Relaxed structures: Ag2ZnCl4

In Ag2ZnCl4, a fraction x of the Ag atoms was replaced by Au. Every composition used one cell of 7 atoms with 2 of these sites, and the atoms and the lattice relaxed.

Ag2ZnCl4 (I-42m), relaxed in LDA (GPAW) (doubtful: it relaxed to a cell whose proportions differ from the given one's by over 8%):
{"group": "I-42m", "cell": {"a": 5.518, "c": 10.803}, "sites": [["Ag", "4d", 0, 0.5, 0.25], ["Cl", "8i", 0.2463, 0.2463, 0.894], ["Zn", "2a", 0, 0, 0]]}

AgAuZnCl4 (I-4), unstable to distortion according to a learned potential, relaxed in r2SCAN (our DFT code):
{"group": "I-4", "cell": {"a": 5.944, "c": 10.661}, "sites": [["Ag", "2c", 0, 0.5, 0.25], ["Au", "2d", 0, 0.5, 0.75], ["Cl", "8g", 0.2309, 0.233, 0.8899], ["Zn", "2a", 0, 0, 0]]}

Au2ZnCl4 (I-42m), unstable to distortion according to a learned potential, relaxed in LDA (GPAW):
{"group": "I-42m", "cell": {"a": 6.02, "c": 9.217}, "sites": [["Au", "4d", 0, 0.5, 0.25], ["Cl", "8i", 0.2363, 0.2363, 0.8924], ["Zn", "2a", 0, 0, 0]]}

Au2ZnCl4 (I-42m), unstable to distortion according to a learned potential, relaxed in SCAN+rVV10 (VASP):
{"group": "I-42m", "cell": {"a": 6.217, "c": 8.993}, "sites": [["Au", "4d", 0, 0.5, 0.25], ["Cl", "8i", 0.2336, 0.2336, 0.8908], ["Zn", "2a", 0, 0, 0]]}
